Relaxed surfaces of Zr2N (P42/mnm)

Miller indices refer to the conventional cell with roughly a = 5.4 Å, c = 3.3 Å. A slab's termination, or an adsorbate's site, needn't be the most stable one. Unless it was free, the lattice is the bulk crystal's, which may come from another functional.

A (111) slab with Zr6 beyond the crystal's formula (7 N and 20 Zr atoms), relaxed in r2SCAN:
27
Lattice="6.3424 0 0 1.7204 6.1046 0 0 0 25.4708" pbc="T T F"
Zr 3.396 2.571 7.538
Zr 6.46 2.894 7.841
Zr 4.538 5.432 7.841
Zr 7.687 5.82 8.036
N 4.641 3.514 9.013
Zr 1.525 1.154 10.044
Zr 4.714 1.604 10.214
Zr 2.823 4.102 10.214
N 7.767 5.88 10.256
Zr 5.99 4.535 10.46
N 2.91 2.203 11.488
Zr 7.878 5.965 12.507
Zr 2.981 0.305 12.735
Zr 1.102 2.786 12.735
N 6.073 4.598 12.735
Zr 4.268 3.231 12.963
N 1.173 0.888 13.983
Zr 6.155 4.66 15.011
N 4.379 3.315 15.215
Zr 5.711 1.487 15.257
Zr 2.981 5.094 15.257
Zr 2.558 1.937 15.427
N 7.504 5.682 16.458
Zr 4.458 3.375 17.434
Zr 3.966 0.197 17.63
Zr 1.265 3.763 17.63
Zr 0.687 0.52 17.933

A (111) slab with Zr8 beyond the crystal's formula (16 N and 40 Zr atoms), relaxed in r2SCAN:
56
Lattice="7.657 0 0 0 10.1132 0 0 0 25.4708" pbc="T T F"
Zr 3.828 0.967 7.622
N 3.828 3.176 7.611
Zr 0 5.885 7.579
Zr 1.619 3.224 7.85
Zr 6.038 3.224 7.85
Zr 2.247 8.307 7.822
Zr 5.41 8.307 7.822
Zr 0 0.484 8.031
Zr 3.828 5.413 8.026
N 0 4.296 9.006
N 3.828 9.362 8.991
Zr 3.828 3.114 10.04
Zr 0 8.186 10.012
Zr 2.258 0.327 10.217
Zr 5.399 0.327 10.217
N 0 0.373 10.248
Zr 1.564 5.385 10.231
N 3.828 5.406 10.235
Zr 6.093 5.385 10.231
Zr 3.828 7.648 10.442
Zr 0 2.608 10.468
N 3.828 1.409 11.501
N 0 6.471 11.494
Zr 0 0.233 12.502
Zr 3.828 5.295 12.51
N 0 2.496 12.735
Zr 2.272 2.496 12.735
Zr 5.385 2.496 12.735
Zr 1.56 7.553 12.735
N 3.828 7.553 12.735
Zr 6.097 7.553 12.735
Zr 0 4.759 12.969
Zr 3.828 9.81 12.961
N 3.828 3.583 13.969
N 0 8.634 13.977
Zr 0 2.384 15.003
Zr 3.828 7.458 15.029
N 0 4.619 15.223
Zr 1.564 9.72 15.24
N 3.828 9.7 15.236
Zr 6.093 9.72 15.24
Zr 2.258 4.666 15.254
Zr 5.399 4.666 15.254
Zr 3.828 1.878 15.431
Zr 0 6.919 15.458
N 0 0.696 16.465
N 3.828 5.743 16.48
Zr 0 4.509 17.439
Zr 3.828 9.692 17.445
Zr 1.619 1.768 17.621
Zr 6.038 1.768 17.621
Zr 2.247 6.799 17.648
Zr 5.41 6.799 17.648
Zr 3.828 4.025 17.849
N 3.828 1.816 17.859
Zr 0 9.221 17.892

A (111) slab with Zr12 beyond the crystal's formula (14 N and 40 Zr atoms), relaxed in r2SCAN:
54
Lattice="6.3424 0 0 2.9016 12.2092 0 0 0 25.4708" pbc="T T F"
Zr 1.79 3.72 7.541
Zr 6.218 9.813 7.649
N 4.43 11.095 7.651
Zr 2.771 0.737 7.784
Zr 7.487 6.781 7.758
Zr 3.112 9.321 7.845
Zr 4.81 3.224 7.883
Zr 6.034 0.191 8.027
Zr 4.195 6.378 8.02
N 2.944 2.63 9.002
Zr 6.2 5.018 10.024
Zr 4.498 11.084 10.041
N 6.088 0.223 10.222
Zr 1.089 2.051 10.169
N 4.34 6.331 10.244
Zr 5.661 8.144 10.211
Zr 3.044 4.496 10.266
Zr 7.629 10.635 10.298
Zr 4.251 1.529 10.441
Zr 2.54 7.646 10.466
N 1.192 3.911 11.49
N 5.806 10.017 11.515
Zr 6.189 0.182 12.502
Zr 4.462 6.292 12.506
N 4.367 1.511 12.725
Zr 5.685 3.349 12.685
N 2.617 7.607 12.746
Zr 3.974 9.429 12.713
Zr 7.641 5.77 12.785
Zr 5.912 11.898 12.757
Zr 2.522 2.826 12.965
Zr 7.137 8.936 12.969
N 5.793 5.207 13.981
N 4.08 11.311 13.956
Zr 4.444 1.472 15.005
Zr 2.733 7.589 15.029
N 2.644 2.787 15.226
Zr 3.94 4.622 15.205
N 7.239 8.895 15.249
Zr 8.599 10.692 15.172
Zr 1.324 0.975 15.26
Zr 5.896 7.067 15.302
Zr 7.127 4.1 15.447
Zr 5.387 10.243 15.43
N 4.04 6.488 16.469
Zr 7.293 8.927 17.443
Zr 2.789 2.74 17.451
Zr 2.174 5.894 17.588
Zr 6.774 12.006 17.626
Zr 5.839 2.337 17.713
Zr 4.214 8.381 17.686
N 5.456 10.233 17.82
Zr 3.668 11.514 17.822
Zr 5.194 5.398 17.929

A (111) slab with Zr2 beyond the crystal's formula (9 N and 20 Zr atoms), relaxed in r2SCAN:
29
Lattice="6.3424 0 0 1.7204 6.1046 0 0 0 25.4708" pbc="T T F"
N 1.498 1.134 7.606
Zr 3.258 2.467 7.622
Zr 6.446 2.855 7.841
Zr 4.496 5.43 7.841
Zr 7.767 5.881 8.016
N 4.628 3.504 8.982
Zr 1.55 1.174 10.025
Zr 4.714 1.605 10.223
Zr 2.823 4.102 10.223
N 7.781 5.891 10.233
Zr 5.988 4.534 10.454
N 2.904 2.199 11.504
Zr 7.871 5.959 12.508
Zr 2.982 0.303 12.735
Zr 1.1 2.788 12.735
N 6.073 4.598 12.735
Zr 4.275 3.236 12.962
N 1.178 0.892 13.967
Zr 6.157 4.662 15.017
Zr 5.711 1.487 15.248
N 4.365 3.305 15.238
Zr 2.98 5.093 15.248
Zr 2.533 1.917 15.446
N 7.518 5.692 16.489
Zr 4.378 3.315 17.455
Zr 3.979 0.236 17.63
Zr 1.307 3.766 17.63
Zr 0.825 0.624 17.849
N 2.585 1.957 17.865

A (111) slab with Zr16 beyond the crystal's formula (12 N and 40 Zr atoms), relaxed in r2SCAN:
52
Lattice="6.3424 0 0 2.9016 12.2092 0 0 0 25.4708" pbc="T T F"
Zr 6.356 9.737 7.543
Zr 1.711 3.603 7.586
Zr 2.826 0.714 7.81
Zr 7.395 6.841 7.82
Zr 4.767 3.233 7.873
Zr 3.061 9.297 7.87
Zr 5.968 0.258 8.031
Zr 4.204 6.373 8.044
N 2.954 2.595 9.014
N 7.546 8.715 9.007
Zr 6.26 4.914 9.948
Zr 4.475 11.091 10.039
N 6.071 0.22 10.245
Zr 1.112 2.01 10.203
Zr 5.717 8.124 10.189
Zr 7.646 10.594 10.244
Zr 3.05 4.478 10.26
Zr 4.268 1.542 10.462
Zr 2.488 7.699 10.489
N 1.192 3.92 11.508
N 5.803 10.008 11.493
Zr 6.175 0.152 12.513
Zr 4.429 6.299 12.582
N 4.371 1.501 12.718
Zr 5.703 3.334 12.718
Zr 3.986 9.426 12.705
Zr 7.624 5.784 12.753
N 2.614 7.617 12.753
Zr 5.9 11.901 12.766
Zr 2.555 2.819 12.889
Zr 7.151 8.966 12.958
N 5.793 5.198 13.963
N 4.083 11.319 13.978
Zr 4.496 1.419 14.982
Zr 2.716 7.576 15.009
Zr 3.934 4.64 15.211
N 7.256 8.898 15.226
Zr 8.582 10.733 15.227
Zr 1.267 0.994 15.281
Zr 5.872 7.108 15.268
Zr 5.41 10.236 15.432
Zr 7.067 4.204 15.523
N 5.781 0.403 16.464
N 4.03 6.523 16.457
Zr 2.781 2.745 17.427
Zr 7.359 8.86 17.44
Zr 2.217 5.885 17.598
Zr 6.825 12.031 17.601
Zr 5.932 2.277 17.651
Zr 4.158 8.404 17.661
Zr 5.273 5.516 17.885
Zr 3.53 11.59 17.928

A (111) slab with Zr8 beyond the crystal's formula (16 N and 40 Zr atoms), relaxed in r2SCAN:
56
Lattice="7.657 0 0 0 10.1132 0 0 0 25.4708" pbc="T T F"
Zr 3.828 0.964 7.627
N 3.828 3.216 7.619
Zr 0 6.019 7.628
N 0 8.171 7.646
Zr 1.646 3.161 7.795
Zr 6.011 3.161 7.795
Zr 2.22 8.323 7.83
Zr 5.437 8.323 7.83
Zr 0 0.371 8.016
Zr 3.828 5.453 8.014
N 3.828 9.365 8.992
Zr 3.828 3.109 10.022
Zr 0 8.163 10.033
Zr 2.262 0.322 10.235
Zr 5.395 0.322 10.235
N 0 0.355 10.233
Zr 1.584 5.422 10.245
N 3.828 5.385 10.206
Zr 6.073 5.422 10.245
Zr 0 2.584 10.449
Zr 3.828 7.65 10.449
N 3.828 1.41 11.505
N 0 6.476 11.513
Zr 0 0.237 12.522
Zr 3.828 5.297 12.486
N 0 2.496 12.735
Zr 2.271 2.496 12.735
Zr 5.386 2.496 12.735
Zr 1.57 7.553 12.735
N 3.828 7.553 12.735
Zr 6.087 7.553 12.735
Zr 0 4.756 12.948
Zr 3.828 9.808 12.985
N 3.828 3.582 13.966
N 0 8.629 13.958
Zr 0 2.408 15.022
Zr 3.828 7.455 15.022
N 0 4.637 15.238
Zr 2.262 4.67 15.236
Zr 5.395 4.67 15.236
Zr 1.584 9.683 15.226
Zr 6.073 9.683 15.226
N 3.828 9.72 15.265
Zr 3.828 1.883 15.448
Zr 0 6.943 15.438
N 3.828 5.74 16.479
Zr 0 4.622 17.455
Zr 3.828 9.652 17.457
Zr 2.22 6.782 17.641
Zr 5.437 6.782 17.641
Zr 1.646 1.831 17.676
Zr 6.011 1.831 17.676
Zr 3.828 4.028 17.844
N 0 6.935 17.825
Zr 0 9.086 17.843
N 3.828 1.776 17.852
